Relaxed structures from a DFT study of O on C's site at the Si core of the 30° Shockley partial in SiC (F-43m)

They can include metastable forms and reference structures, such as a clean host or a free molecule. Learned potentials proposed many of the starting structures, and made any amorphous part.

The defect in the dipole's cell (C287OSi288), relaxed in r2SCAN:
576
Lattice="16.4965 -15.1155 0.7512 15.6266 15.1155 -0.6638 0 0 12.3218" pbc="T T T"
C 9.607 7.231 -0.272
Si 20.336 5.348 -0.158
C 20.321 7.224 -0.166
Si 11.404 7.853 -0.188
Si 22.089 7.856 -0.22
C 11.423 9.75 -0.169
C 16.854 2.197 -0.05
Si 13.271 2.825 -0.089
Si 18.615 2.832 -0.069
C 13.221 4.711 -0.14
C 18.572 4.714 -0.117
Si 15.002 5.337 -0.118
C 14.986 7.224 -0.13
Si 16.765 7.85 -0.124
C 16.771 9.737 -0.102
Si 13.22 10.369 -0.107
Si 18.548 10.361 -0.12
C 18.569 12.247 -0.071
Si 11.667 0.299 0.041
Si 16.935 0.312 0.033
C 13.269 12.262 -0.039
Si 15.07 12.896 -0.02
C 9.974 -0.365 0.115
Si 9.988 -2.254 0.229
Si 20.633 -2.186 0.177
C 22.52 -5.329 0.317
C 24.322 -2.753 0.331
Si 8.252 -4.819 0.367
Si 24.314 -4.681 0.387
C 8.273 -2.998 0.361
C 6.463 -5.396 0.456
Si 4.706 -2.236 0.548
Si 26.145 -2.173 0.643
C 4.735 -0.338 0.658
Si 3.049 0.318 0.743
C 31.684 -0.322 0.84
C 26.298 -0.262 0.935
Si 29.933 0.315 0.889
C 3.236 2.211 0.911
O 24.914 2.245 0.968
Si 5.059 2.821 0.973
Si 26.607 2.898 1.069
C 5.098 4.715 1.057
C 26.529 4.735 1.157
Si 6.904 5.32 1.189
Si 8.708 7.873 1.241
C 7.368 -0.504 1.26
C 8.784 2.144 1.317
C 10.524 4.702 1.329
Si 22.993 5.381 1.293
C 22.984 7.244 1.299
Si 10.565 2.809 1.385
Si 21.267 2.844 1.414
C 15.901 4.71 1.431
C 21.237 4.724 1.375
Si 12.313 5.334 1.383
Si 17.675 5.337 1.422
C 12.303 7.226 1.366
C 17.657 7.222 1.411
Si 19.432 7.85 1.384
Si 14.092 7.85 1.407
C 14.106 9.742 1.432
C 19.429 9.73 1.401
Si 15.893 10.368 1.449
C 23.11 -0.271 1.492
C 14.18 2.195 1.475
C 19.516 2.205 1.471
Si 15.952 2.825 1.478
C 15.934 12.259 1.508
Si 17.721 12.893 1.497
C 12.524 -0.326 1.62
C 17.846 -0.317 1.585
Si 9.001 0.268 1.571
Si 14.279 0.309 1.584
Si 19.602 0.323 1.553
Si 24.747 0.532 1.603
C 14.399 -12.903 1.683
Si 16.188 -12.271 1.667
C 16.231 -10.381 1.726
Si 18.02 -9.753 1.739
Si 16.22 -4.72 1.737
C 16.173 -2.835 1.688
Si 12.609 -2.211 1.706
Si 17.942 -2.202 1.684
Si 12.694 -9.746 1.77
C 12.684 -7.867 1.793
C 18.033 -7.862 1.763
Si 14.464 -7.234 1.762
Si 19.822 -7.235 1.799
C 14.444 -5.351 1.751
C 19.814 -5.341 1.78
Si 10.887 -4.738 1.815
Si 21.603 -4.706 1.829
C 10.854 -2.856 1.78
C 21.567 -2.807 1.765
Si 7.359 -2.306 1.841
Si 23.35 -2.15 1.789
C 23.415 -7.884 1.918
Si 9.134 -7.257 1.897
C 9.124 -5.387 1.909
C 25.22 -5.327 1.964
Si 5.575 -4.768 2.011
C 5.589 -2.895 2.038
Si 27.025 -4.724 2.109
Si 5.798 0.273 2.114
C 27.063 -2.824 2.18
Si 28.884 -2.218 2.258
C 2.189 -0.326 2.276
Si 0.444 0.315 2.324
C 29.028 -0.319 2.407
Si 27.297 0.315 2.495
C 5.988 2.154 2.504
C 27.324 2.221 2.616
Si 25.66 5.381 2.728
Si 7.817 2.745 2.78
C 7.813 4.665 2.765
C 23.878 4.817 2.822
Si 9.606 5.321 2.841
C 9.608 7.23 2.808
C 13.218 4.707 2.941
Si 20.332 5.353 2.925
C 20.322 7.23 2.911
Si 11.403 7.855 2.892
Si 22.09 7.864 2.856
C 11.42 9.755 2.911
Si 22.199 0.333 3.041
C 11.482 2.183 2.968
C 16.854 2.197 3.029
C 22.095 2.207 2.967
Si 13.265 2.819 2.994
Si 18.614 2.834 3.009
C 18.57 4.714 2.961
Si 15.001 5.335 2.963
C 14.987 7.223 2.951
Si 16.768 7.85 2.956
C 16.777 9.74 2.978
Si 13.217 10.371 2.974
Si 18.558 10.366 2.959
C 13.259 12.265 3.043
C 18.601 12.258 3.008
C 15.19 -0.322 3.128
C 20.478 -0.313 3.121
Si 11.584 0.301 3.134
Si 16.942 0.312 3.112
Si 15.058 12.896 3.062
C 17.058 -12.904 3.196
Si 13.52 -12.263 3.236
Si 18.857 -12.274 3.209
C 13.51 -2.842 3.245
C 18.854 -2.833 3.248
Si 15.271 -2.206 3.216
C 9.79 -0.345 3.216
Si 23.679 3.057 3.197
C 13.561 -10.379 3.297
C 18.905 -10.383 3.28
Si 20.702 -9.762 3.337
Si 15.346 -9.749 3.276
C 15.352 -7.863 3.298
Si 11.8 -7.238 3.349
Si 17.135 -7.234 3.299
C 11.785 -5.362 3.339
C 17.12 -5.347 3.286
Si 13.551 -4.724 3.292
Si 18.901 -4.718 3.303
Si 9.943 -2.221 3.313
Si 20.625 -2.193 3.268
C 10.032 -7.875 3.407
C 20.721 -7.864 3.354
Si 22.516 -7.237 3.43
C 22.522 -5.326 3.397
C 24.333 -2.746 3.409
C 6.455 -5.378 3.535
Si 8.216 -4.739 3.453
Si 24.317 -4.677 3.467
C 8.179 -2.821 3.452
Si 4.768 -2.244 3.624
Si 26.177 -2.188 3.727
C 4.947 -0.35 3.713
Si 3.148 0.303 3.805
C 31.653 -0.322 3.925
C 26.414 -0.314 4.034
Si 29.906 0.316 3.981
Si 24.784 0.553 3.952
C 3.26 2.198 3.984
Si 5.074 2.81 4.046
C 5.104 4.709 4.129
Si 26.535 2.913 4.223
C 26.548 4.772 4.246
Si 6.906 5.319 4.265
Si 8.708 7.873 4.321
C 8.75 2.126 4.416
C 24.803 2.333 4.419
C 10.517 4.693 4.412
Si 22.976 5.388 4.401
C 12.301 7.223 4.445
C 22.977 7.258 4.384
Si 10.552 2.795 4.473
Si 21.243 2.86 4.521
C 15.903 4.71 4.511
C 21.216 4.739 4.459
Si 12.31 5.329 4.464
Si 17.678 5.338 4.503
C 17.656 7.222 4.492
Si 14.092 7.849 4.487
Si 19.431 7.846 4.465
C 14.106 9.741 4.51
C 19.428 9.727 4.485
Si 15.894 10.367 4.527
C 23.205 -0.257 4.58
Si 14.283 0.308 4.646
Si 19.582 0.322 4.647
C 14.181 2.194 4.553
C 19.493 2.207 4.566
Si 15.951 2.824 4.558
C 15.936 12.259 4.582
Si 17.724 12.894 4.568
Si 16.175 -12.27 4.743
C 12.531 -0.329 4.667
C 17.834 -0.319 4.67
C 14.378 -12.903 4.759
C 16.226 -10.381 4.806
Si 18.016 -9.75 4.82
C 18.031 -7.86 4.843
Si 14.466 -7.23 4.845
C 14.445 -5.348 4.834
Si 16.219 -4.719 4.819
C 10.855 -2.86 4.835
C 16.171 -2.835 4.771
C 21.577 -2.804 4.843
Si 12.609 -2.214 4.773
Si 17.94 -2.202 4.767
Si 8.928 0.26 4.823
Si 12.694 -9.731 4.858
C 12.692 -7.856 4.877
Si 19.821 -7.233 4.88
C 19.816 -5.339 4.861
Si 10.887 -4.741 4.882
Si 21.606 -4.702 4.91
Si 23.366 -2.136 4.871
C 23.416 -7.885 4.997
Si 9.134 -7.253 4.959
C 9.125 -5.387 4.953
C 25.219 -5.328 5.044
Si 5.573 -4.771 5.103
Si 7.337 -2.299 5.102
Si 27.024 -4.727 5.196
C 5.577 -2.903 5.15
C 27.06 -2.832 5.278
Si 28.878 -2.212 5.348
C 2.201 -0.324 5.319
Si 0.451 0.315 5.379
Si 5.721 0.29 5.367
C 29.004 -0.316 5.511
Si 27.252 0.338 5.597
C 5.955 2.177 5.602
C 7.34 -0.491 5.681
C 27.381 2.231 5.721
C 7.807 4.673 5.847
Si 25.653 5.395 5.818
Si 7.797 2.759 5.871
Si 23.877 2.924 5.935
C 23.881 4.79 5.912
Si 9.604 5.322 5.923
C 9.607 7.23 5.888
Si 22.086 7.864 5.943
C 11.499 2.185 6.047
C 22.152 2.227 6.039
C 13.222 4.711 6.021
C 18.566 4.715 6.049
Si 15.003 5.336 6.044
Si 20.328 5.354 6.006
C 14.986 7.224 6.031
C 20.318 7.229 5.998
Si 16.766 7.849 6.036
Si 11.404 7.853 5.972
C 11.424 9.749 5.991
Si 18.549 10.36 6.04
Si 22.254 0.349 6.105
C 16.845 2.196 6.116
Si 13.272 2.825 6.073
Si 18.603 2.833 6.098
C 16.771 9.736 6.059
Si 13.22 10.369 6.053
C 18.569 12.246 6.09
C 13.269 12.261 6.12
Si 15.069 12.896 6.141
C 15.173 -0.32 6.213
C 20.503 -0.303 6.181
Si 11.667 0.3 6.202
Si 16.932 0.312 6.194
C 17.058 -12.904 6.266
Si 13.528 -12.263 6.331
Si 18.859 -12.275 6.282
C 13.5 -2.837 6.326
C 18.858 -2.83 6.327
Si 15.264 -2.204 6.297
Si 20.631 -2.186 6.339
C 9.974 -0.364 6.276
C 13.568 -10.376 6.379
C 18.906 -10.384 6.354
Si 20.704 -9.767 6.413
Si 15.347 -9.747 6.357
C 15.356 -7.861 6.38
C 20.721 -7.868 6.432
Si 11.797 -7.229 6.427
Si 17.137 -7.233 6.38
C 11.777 -5.351 6.421
C 17.122 -5.346 6.366
Si 13.547 -4.72 6.374
Si 18.903 -4.716 6.384
Si 9.988 -2.253 6.389
C 10.024 -7.852 6.489
Si 22.516 -7.241 6.51
C 22.52 -5.331 6.477
Si 8.251 -4.817 6.526
Si 24.314 -4.681 6.547
C 8.274 -2.996 6.521
C 24.322 -2.757 6.492
C 6.462 -5.39 6.618
Si 4.707 -2.236 6.709
Si 26.149 -2.174 6.809
C 4.735 -0.338 6.818
Si 3.049 0.318 6.902
C 31.685 -0.322 7
Si 29.932 0.316 7.05
C 26.305 -0.282 7.105
C 3.236 2.21 7.07
Si 5.058 2.821 7.133
C 5.098 4.714 7.217
Si 26.524 2.897 7.289
C 26.549 4.765 7.326
Si 6.904 5.32 7.349
C 7.368 -0.503 7.42
C 24.754 2.349 7.437
Si 8.708 7.873 7.401
C 8.784 2.145 7.478
Si 10.565 2.809 7.546
C 10.524 4.702 7.49
C 21.233 4.73 7.537
Si 12.313 5.334 7.544
Si 22.991 5.396 7.461
C 12.303 7.226 7.527
C 22.981 7.259 7.464
Si 19.432 7.851 7.547
C 23.089 -0.31 7.648
C 14.178 2.195 7.639
C 19.511 2.206 7.638
Si 15.95 2.826 7.643
Si 21.263 2.846 7.58
C 15.9 4.711 7.594
Si 17.674 5.338 7.587
C 17.656 7.223 7.574
Si 14.092 7.85 7.568
C 14.106 9.741 7.593
C 19.429 9.731 7.564
Si 15.893 10.367 7.609
C 17.846 -0.317 7.746
Si 9.001 0.268 7.731
Si 14.279 0.31 7.746
Si 19.601 0.323 7.713
Si 24.727 0.526 7.748
C 15.934 12.259 7.669
Si 17.722 12.893 7.657
C 14.405 -12.903 7.842
Si 16.189 -12.271 7.825
C 16.173 -2.833 7.849
Si 17.942 -2.202 7.845
C 12.524 -0.326 7.781
C 16.232 -10.381 7.886
Si 18.019 -9.753 7.9
Si 12.693 -9.736 7.935
C 18.032 -7.863 7.923
Si 14.466 -7.23 7.923
C 14.447 -5.347 7.912
C 19.811 -5.346 7.941
Si 16.221 -4.718 7.898
C 10.855 -2.853 7.941
C 21.557 -2.821 7.924
Si 12.609 -2.21 7.867
Si 23.334 -2.16 7.945
C 12.691 -7.856 7.954
Si 19.821 -7.237 7.96
Si 10.887 -4.735 7.976
Si 21.598 -4.712 7.989
Si 7.359 -2.305 8.002
C 23.415 -7.885 8.079
Si 9.133 -7.249 8.057
C 9.124 -5.381 8.07
C 25.22 -5.329 8.124
Si 5.575 -4.766 8.173
C 5.589 -2.893 8.2
Si 27.026 -4.728 8.27
C 27.067 -2.833 8.343
Si 5.798 0.273 8.274
Si 28.886 -2.219 8.419
C 2.191 -0.327 8.436
Si 0.446 0.314 8.483
C 29.034 -0.323 8.569
Si 27.303 0.322 8.652
C 5.987 2.154 8.664
C 27.388 2.224 8.791
Si 7.816 2.745 8.941
C 7.812 4.665 8.926
Si 25.661 5.388 8.885
Si 23.888 2.951 8.987
C 23.878 4.799 8.986
Si 9.606 5.32 9.002
C 9.607 7.229 8.969
Si 22.092 7.865 9.02
C 11.481 2.184 9.13
C 22.168 2.225 9.115
C 13.218 4.707 9.103
C 18.574 4.716 9.127
Si 15 5.336 9.125
Si 20.339 5.351 9.085
C 14.986 7.224 9.112
C 20.323 7.23 9.077
Si 11.403 7.854 9.053
Si 16.767 7.851 9.118
C 16.777 9.741 9.139
C 11.42 9.752 9.073
Si 13.217 10.369 9.135
Si 18.558 10.366 9.121
Si 22.221 0.332 9.198
C 16.859 2.198 9.195
Si 13.264 2.819 9.156
Si 18.621 2.834 9.172
C 13.261 12.263 9.204
C 18.601 12.259 9.169
Si 15.06 12.895 9.223
C 15.192 -0.32 9.29
C 20.487 -0.309 9.281
Si 11.584 0.302 9.295
Si 16.945 0.313 9.274
C 17.063 -12.904 9.354
Si 13.538 -12.264 9.4
Si 18.859 -12.274 9.369
C 18.906 -10.383 9.441
Si 15.35 -9.747 9.436
C 17.121 -5.346 9.447
C 13.511 -2.84 9.406
C 18.854 -2.832 9.41
Si 15.272 -2.204 9.377
Si 20.628 -2.193 9.425
C 9.79 -0.344 9.377
C 13.571 -10.376 9.457
Si 20.703 -9.762 9.498
C 15.356 -7.86 9.459
C 20.721 -7.864 9.514
Si 11.803 -7.234 9.507
Si 17.137 -7.233 9.46
C 11.786 -5.358 9.5
Si 13.553 -4.722 9.453
Si 18.902 -4.718 9.464
Si 9.943 -2.22 9.474
C 10.033 -7.866 9.569
Si 22.516 -7.238 9.591
C 22.522 -5.329 9.557
Si 8.217 -4.737 9.615
Si 24.317 -4.678 9.627
C 8.179 -2.82 9.614
C 24.333 -2.749 9.569
C 6.456 -5.377 9.7
Si 4.768 -2.244 9.786
Si 26.181 -2.19 9.884
C 4.947 -0.35 9.875
Si 3.148 0.303 9.966
C 31.659 -0.324 10.086
Si 29.914 0.316 10.138
Si 24.778 0.512 10.106
C 3.26 2.198 10.145
C 26.427 -0.32 10.195
Si 5.074 2.81 10.207
C 5.104 4.709 10.29
Si 26.552 2.904 10.352
C 26.555 4.769 10.403
Si 6.906 5.319 10.426
C 24.801 2.331 10.486
Si 22.992 5.379 10.542
C 22.986 7.246 10.547
Si 8.708 7.873 10.482
C 8.749 2.126 10.578
Si 10.551 2.796 10.634
C 10.516 4.693 10.573
C 21.236 4.728 10.62
Si 12.309 5.329 10.625
C 12.301 7.223 10.607
Si 14.091 7.849 10.648
Si 19.43 7.846 10.627
C 19.427 9.727 10.648
C 14.182 2.195 10.714
C 19.527 2.206 10.724
Si 15.952 2.825 10.719
Si 21.283 2.851 10.658
C 15.903 4.71 10.673
Si 17.678 5.339 10.664
C 17.655 7.223 10.654
C 14.106 9.74 10.672
Si 15.893 10.367 10.688
C 15.936 12.259 10.743
Si 17.724 12.895 10.729
C 12.532 -0.328 10.828
C 17.84 -0.316 10.832
C 23.2 -0.273 10.758
Si 14.284 0.309 10.807
Si 19.592 0.319 10.804
C 14.405 -12.903 10.92
Si 16.189 -12.269 10.905
C 16.173 -2.833 10.932
Si 12.609 -2.213 10.934
Si 17.942 -2.201 10.928
C 16.232 -10.38 10.967
Si 12.7 -9.731 11.012
Si 18.019 -9.749 10.981
C 12.694 -7.855 11.037
C 18.033 -7.86 11.004
Si 14.468 -7.229 11.005
Si 19.822 -7.233 11.041
C 14.447 -5.346 10.995
C 19.815 -5.34 11.022
Si 10.888 -4.74 11.043
Si 16.221 -4.718 10.98
C 10.855 -2.86 10.996
C 21.575 -2.808 11.004
Si 23.363 -2.144 11.03
Si 8.928 0.26 10.984
Si 9.136 -7.252 11.117
C 9.125 -5.387 11.116
Si 21.605 -4.704 11.069
C 23.416 -7.884 11.158
C 25.219 -5.327 11.206
Si 5.573 -4.771 11.265
C 5.576 -2.903 11.312
Si 7.336 -2.299 11.264
Si 27.024 -4.728 11.357
C 27.061 -2.831 11.439
Si 28.881 -2.214 11.508
C 2.203 -0.323 11.481
Si 0.453 0.315 11.54
Si 5.721 0.29 11.528
C 29.013 -0.318 11.672
Si 27.265 0.328 11.742
C 7.34 -0.492 11.843
C 5.955 2.178 11.763
C 27.402 2.226 11.857
Si 7.797 2.76 12.032
Si 23.899 2.911 11.975
C 7.807 4.673 12.008
Si 25.661 5.39 11.962
C 23.898 4.748 12.072
Si 9.604 5.322 12.084
C 11.498 2.185 12.207
C 22.209 2.224 12.212
C 20.509 -0.302 12.345
Si 22.257 0.342 12.264
C 17.063 -12.904 12.431
Si 18.862 -12.275 12.445
C 15.174 -0.32 12.373
Si 13.552 -12.263 12.477
C 13.571 -10.377 12.537
C 18.907 -10.384 12.516
Si 15.352 -9.746 12.517
C 15.356 -7.861 12.54
Si 17.138 -7.232 12.541
C 17.123 -5.345 12.528
Si 13.546 -4.721 12.534
Si 18.904 -4.715 12.545
C 13.5 -2.837 12.487
C 18.86 -2.828 12.489
Si 15.264 -2.204 12.458
Si 20.705 -9.766 12.574
C 10.024 -7.86 12.65
C 20.722 -7.867 12.594
Si 11.798 -7.232 12.586
C 11.776 -5.354 12.582
Si 22.516 -7.239 12.671
